Relaxed crystal structures

MgAl2SiN4 (Cmc21), relaxed in r2SCAN+rVV10:
{"group": "Cmc2_1", "cell": {"a": 6.293, "b": 10.64, "c": 4.981}, "sites": [["Al", "8b", 0.2579, 0.916, 0], ["Mg", "4a", 0, 0.1673, 0.9929], ["Si", "4a", 0, 0.3358, 0.5037], ["N", "8b", 0.2754, 0.9153, 0.3797], ["N", "4a", 0, 0.1726, 0.4132], ["N", "4a", 0, 0.343, 0.8526]]}

MgGa2GeN4 (Cmc21), relaxed in r2SCAN+rVV10:
{"group": "Cmc2_1", "cell": {"a": 6.456, "b": 10.983, "c": 5.183}, "sites": [["Ga", "8b", 0.2551, 0.9161, 0], ["Mg", "4a", 0, 0.1665, 0.9956], ["Ge", "4a", 0, 0.3357, 0.5011], ["N", "8b", 0.265, 0.9161, 0.3763], ["N", "4a", 0, 0.1702, 0.3968], ["N", "4a", 0, 0.3391, 0.8602]]}

MgAl3SiN5 (P21), relaxed in r2SCAN+rVV10:
{"group": "P2_1", "cell": {"a": 13.422, "b": 4.974, "c": 6.284, "beta": 96.7}, "sites": [["Al", "2a", 0.9333, -0.0028, 0.9854], ["Al", "2a", 0.9332, -0.0028, 0.4814], ["Al", "2a", 0.3315, 0.0001, 0.0797], ["Al", "2a", 0.3336, -0.0003, 0.5852], ["Al", "2a", 0.5327, 0.0004, 0.8872], ["Al", "2a", 0.5334, -0.0002, 0.3798], ["Mg", "2a", 0.1338, 0.9896, 0.7828], ["Mg", "2a", 0.7371, 0.9902, 0.6849], ["Si", "2a", 0.1291, 0.0003, 0.2824], ["Si", "2a", 0.7291, 0.0032, 0.1828], ["N", "2a", 0.9337, 0.375, 0.9551], ["N", "2a", 0.934, 0.3748, 0.5122], ["N", "2a", 0.143, 0.4125, 0.7857], ["N", "2a", 0.1184, 0.3506, 0.2795], ["N", "2a", 0.7417, 0.4148, 0.6853], ["N", "2a", 0.7226, 0.3536, 0.1823], ["N", "2a", 0.3333, 0.3794, 0.0573], ["N", "2a", 0.3331, 0.3793, 0.6079], ["N", "2a", 0.5351, 0.3821, 0.8808], ["N", "2a", 0.5305, 0.3819, 0.3848]]}

MgAl2SiN4 (Pnma), relaxed in r2SCAN+rVV10:
{"group": "Pnma", "cell": {"a": 10.635, "b": 6.351, "c": 4.991}, "sites": [["Al", "8d", 0.1653, 0.499, 0.3125], ["Mg", "4c", 0.4145, 0.75, 0.292], ["Si", "4c", 0.4087, 0.25, 0.313], ["N", "8d", 0.3323, 0.0293, 0.1884], ["N", "4c", 0.0725, 0.25, 0.2382], ["N", "4c", 0.1052, 0.75, 0.1637]]}
